Relaxed structures from a DFT study of these cases:
- the reaction O-[C3H9Si]* + RuCp2 → O-Ru(C5H5)* + [C3H9Si]C5H5 (RuCp2 = bis(cyclopentadienyl)ruthenium) at a full inhibitor layer of (dimethylamino)trimethylsilane (bound by SiMe3(NMe2) + H* → SiC3H9* + C2H7N; 0.7 per nm²) on methylated amorphous SiO2 (a model of SiOCH), with 2.8 Si-CH3 and 1.4 OH per nm²
- the reaction O-H* + RuCp2 → O-Ru(C5H5)* + CpH (RuCp2 = bis(cyclopentadienyl)ruthenium) at a full inhibitor layer of (dimethylamino)trimethylsilane (bound by SiMe3(NMe2) + H* → SiC3H9* + C2H7N; 0.7 per nm²) on methylated amorphous SiO2 (a model of SiOCH), with 2.8 Si-CH3 and 1.4 OH per nm²
- bis(cyclopentadienyl)ruthenium adsorbed on a full inhibitor layer of (dimethylamino)trimethylsilane (bound by SiMe3(NMe2) + H* → SiC3H9* + C2H7N; 0.7 per nm²) on methylated amorphous SiO2 (a model of SiOCH), with 2.8 Si-CH3 and 1.4 OH per nm²

They can include metastable forms and reference structures, such as a clean host or a free molecule. Learned potentials proposed many of the starting structures, and made any amorphous part.

A slab (C9H24O56RuSi29), relaxed in r2SCAN+rVV10 with the first 34 atoms held:
119
Lattice="12.0481 0 0 -0.1842 12.0409 0 0 0 27.5" pbc="T T F"
H 6.495 8.504 6
H 1.397 2.37 6.221
H 5.891 4.253 6.189
H 11.44 11.547 6.235
O 0.269 11.591 6.618
O 0.771 2.226 6.933
O 8.161 3.645 7.092
H 10.633 4.226 7.212
Si 6.606 3.958 7.436
Si 6.571 8.685 7.449
Si 0.771 0.764 7.654
O 7.192 10.182 7.743
H 2.94 4.14 7.884
Si 9.444 3.98 8.027
O 5.941 2.668 8.148
O 7.549 7.546 8.092
O 5.076 8.57 8.086
O 2.237 0.405 8.21
O 6.488 5.182 8.481
O 9.145 0.083 8.704
O 11.695 0.874 8.784
O 9.067 5.368 8.81
O 3.884 10.753 8.875
O 9.703 2.679 8.951
Si 7.654 6.183 8.968
Si 7.948 10.878 9
Si 3.326 0.06 9.347
Si 10.2 1.178 9.301
Si 4.285 9.267 9.312
O 8.806 9.659 9.647
O 2.968 8.441 9.835
O 6.863 11.426 10.101
O 5.329 9.28 10.562
O 2.308 11.819 10.685
Si 3.017 4.297 9.33
O 3.016 5.892 9.467
O 4.474 1.163 9.662
Si 5.369 2.514 9.67
O 4.385 3.745 9.99
O 1.803 3.598 10.149
O 7.306 6.462 10.517
Si 2.849 7.023 10.578
O 6.537 2.627 10.811
O 10.324 1.087 10.903
Si 9.205 9.481 11.211
O 1.405 6.79 11.283
O 11.728 3.259 11.537
O 10.686 10.023 11.468
O 4.134 7.033 11.583
Si 1.298 3.313 11.664
O 9.021 7.968 11.718
Si 7.095 11.466 11.714
Si 10.469 2.33 11.932
O 9.042 3.155 11.872
Si 4.967 8.402 11.918
Si 7.581 2.411 12.038
Si 7.675 7.094 11.951
Si 2.006 0.294 12.133
O 7.934 0.846 12.061
O 8.177 10.348 12.095
O 1.969 1.928 12.212
O 0.317 11.831 12.33
O 6.408 7.965 12.516
O 1.687 4.574 12.64
Si 1.157 6.12 12.745
O 5.866 11.266 12.745
Si 11.427 10.609 12.778
O 3.976 9.249 12.87
O 8.007 5.972 13.04
O 0.265 9.356 13.289
O 2.738 11.616 13.261
O 10.767 1.82 13.419
O 11.697 6.125 13.352
O 7.076 2.755 13.542
O 1.929 7.172 13.733
H 9.215 3.887 13.756
O 10.379 11.239 13.854
Si 3.354 10.281 13.958
Si 1.134 8.48 14.336
Si 5.965 11.246 14.41
Si 10.339 0.697 14.509
O 9.172 4.289 14.634
Si 8.505 5.78 14.579
H 7.103 9.122 14.645
O 8.782 1.008 14.83
H 8.283 10.422 14.777
O 6.231 0.724 14.938
Si 7.39 1.858 14.909
Si 11.308 6.47 14.932
O 2.262 9.497 14.881
O 9.719 6.813 14.967
C 7.273 10.122 15.046
O 4.532 10.71 14.951
H 6.23 5.495 15.435
O 0.069 7.846 15.381
C 7.107 6.071 15.734
H 6.836 7.128 15.71
O 11.249 0.835 15.82
H 11.442 4.154 15.76
H 0.89 5.058 16.059
C 11.847 5.12 16.059
H 7.191 10.073 16.135
C 7.25 2.772 16.494
H 6.356 3.395 16.523
H 10.109 9.238 16.564
H 8.122 3.383 16.705
H 7.361 5.816 16.763
H 11.531 5.328 17.084
H 7.15 2.019 17.281
C 10.449 9.781 17.434
Ru 11.185 11.726 17.358
H 0.585 9.276 17.512
C 11.791 9.79 17.948
H 8.613 10.868 18.153
C 9.662 10.641 18.275
C 11.825 10.63 19.1
C 10.522 11.164 19.298
H 0.657 10.882 19.67
H 10.239 11.876 20.058
